Relaxed structures from a DFT study of a proton bound to O at the 180° domain wall on (100) in tetragonal PbTiO3

They can include metastable forms and reference structures, such as a clean host or a free molecule. Learned potentials proposed many of the starting structures, and made any amorphous part.

The defect with the wall at one place (HO108Pb36Ti36, charge +1), relaxed in r2SCAN+rVV10:
181
Lattice="8.2658 0 0 0 7.8106 0 0.0004 0.0001 35.1343" pbc="T T T"
Pb 4.096 0.192 0.012
Pb 8.229 0.192 0.013
O 2.047 1.87 0.001
O 6.179 1.872 0.002
Pb 4.096 4.097 0.013
Pb 8.228 4.097 0.012
O 2.046 5.779 0.001
O 6.179 5.776 0.001
O 0.078 1.924 1.921
O 4.211 1.923 1.921
Ti 1.889 2.008 1.946
Ti 6.022 2.007 1.946
O 0.078 5.828 1.921
O 4.211 5.829 1.921
Ti 1.889 5.913 1.946
Ti 6.022 5.913 1.946
O 2.153 3.882 1.963
O 6.283 3.882 1.965
O 2.15 7.787 1.966
O 6.285 7.787 1.963
Pb 3.77 0.029 3.903
Pb 7.903 0.028 3.904
O 2.185 1.929 3.907
O 6.317 1.926 3.907
Pb 3.77 3.934 3.903
Pb 7.903 3.934 3.903
O 2.185 5.83 3.907
O 6.318 5.833 3.907
Ti 5.996 1.949 5.85
Ti 1.863 5.855 5.85
O 0.092 1.936 5.854
Ti 1.863 1.949 5.851
O 4.225 1.935 5.856
O 2.186 3.891 5.865
O 6.319 3.891 5.859
O 0.092 5.841 5.854
O 4.224 5.842 5.855
Ti 5.996 5.854 5.85
O 2.187 7.796 5.858
O 6.319 7.796 5.862
O 2.184 1.929 7.813
O 6.318 1.937 7.81
Pb 3.77 3.897 7.796
Pb 7.901 3.898 7.796
O 2.185 5.847 7.813
O 6.318 5.839 7.81
Pb 3.769 7.803 7.795
Pb 7.901 7.802 7.796
O 0.095 1.938 9.767
Ti 1.864 1.94 9.753
O 4.226 1.937 9.767
Ti 5.997 1.938 9.751
O 2.19 3.889 9.76
O 6.32 3.889 9.769
O 0.095 5.839 9.766
Ti 1.865 5.842 9.751
O 4.226 5.839 9.768
Ti 5.997 5.845 9.752
O 2.185 7.794 9.784
O 6.32 7.794 9.763
O 6.321 1.93 11.714
O 2.189 1.955 11.724
Pb 3.771 3.89 11.686
Pb 7.907 3.893 11.688
O 2.188 5.817 11.722
O 6.323 5.842 11.713
Pb 3.773 7.798 11.684
Pb 7.91 7.796 11.69
Ti 6.017 1.934 13.65
O 2.205 7.79 13.643
O 0.096 1.926 13.669
Ti 1.864 1.93 13.662
O 4.236 1.924 13.693
O 2.196 3.884 13.727
O 6.309 3.885 13.667
O 0.097 5.842 13.669
Ti 1.866 5.849 13.655
O 4.234 5.842 13.687
Ti 6.014 5.846 13.652
O 6.318 7.791 13.676
Pb 3.847 3.896 15.533
Pb 3.853 7.809 15.53
O 2.193 1.852 15.641
O 6.317 1.926 15.613
Pb 7.888 3.897 15.605
O 6.313 5.836 15.612
O 2.196 5.905 15.634
Pb 7.906 7.799 15.632
O 2.23 3.88 17.526
O 0.108 5.744 17.549
Ti 1.88 5.737 17.529
O 4.214 1.885 17.564
O 0.11 2.007 17.569
Ti 1.88 2.03 17.551
Ti 5.98 1.958 17.56
O 6.272 3.883 17.561
O 4.205 5.857 17.565
Ti 5.968 5.853 17.566
O 6.337 7.787 17.563
O 2.068 7.78 17.681
H 1.878 7.757 18.632
O 2.194 1.917 19.508
O 6.274 1.9 19.514
Pb 7.9 3.959 19.495
O 2.148 5.797 19.503
O 6.302 5.828 19.508
Pb 7.804 0.028 19.569
Pb 3.821 3.982 19.599
Pb 4.077 0.155 19.739
Ti 1.861 1.999 21.448
Ti 1.875 5.935 21.429
O 2.142 7.79 21.447
O 6.222 7.779 21.408
O 0.041 1.913 21.472
O 4.226 1.907 21.476
Ti 6.073 2.039 21.541
O 2.135 3.87 21.465
O 6.258 3.888 21.45
O 0.057 5.841 21.488
O 4.204 5.809 21.465
Ti 6.035 5.884 21.53
O 1.982 1.885 23.422
O 6.141 1.866 23.428
Pb 4.07 4.105 23.449
O 2.006 5.77 23.421
O 6.116 5.805 23.425
Pb 0.093 0.165 23.5
Pb 4.181 0.19 23.509
Pb 0.113 4.088 23.471
O 3.987 1.93 25.331
O 8.127 1.926 25.346
O 3.986 5.835 25.341
O 8.124 5.844 25.328
Ti 2.179 2.007 25.379
Ti 6.322 2.021 25.391
O 1.907 3.891 25.369
O 6.051 3.889 25.384
Ti 2.181 5.917 25.385
Ti 6.316 5.909 25.382
O 1.905 7.796 25.364
O 6.031 7.792 25.381
O 1.888 1.933 27.324
O 6.018 1.932 27.327
O 1.884 5.841 27.324
O 6.02 5.837 27.326
Pb 0.298 0.039 27.37
Pb 4.443 0.034 27.359
Pb 0.301 3.941 27.366
Pb 4.438 3.943 27.355
O 3.984 1.94 29.279
O 8.115 1.94 29.273
Ti 2.213 1.964 29.292
Ti 6.341 1.965 29.296
O 1.887 3.897 29.271
O 6.021 3.896 29.272
O 3.983 5.844 29.276
O 8.116 5.844 29.276
Ti 2.211 5.87 29.293
Ti 6.343 5.869 29.294
O 1.886 7.802 29.273
O 6.022 7.801 29.272
O 1.893 1.931 31.228
O 6.028 1.929 31.229
O 1.895 5.833 31.228
O 6.026 5.834 31.228
Pb 0.308 0.04 31.254
Pb 4.44 0.038 31.253
Pb 0.308 3.944 31.253
Pb 4.439 3.945 31.253
O 4.004 1.924 33.211
O 8.138 1.922 33.212
Ti 2.193 2.01 33.198
Ti 6.325 2.01 33.199
O 1.934 3.883 33.169
O 6.068 3.883 33.167
O 4.005 5.828 33.211
O 8.138 5.829 33.211
Ti 2.192 5.915 33.199
Ti 6.325 5.915 33.199
O 1.935 7.788 33.166
O 6.066 7.788 33.168
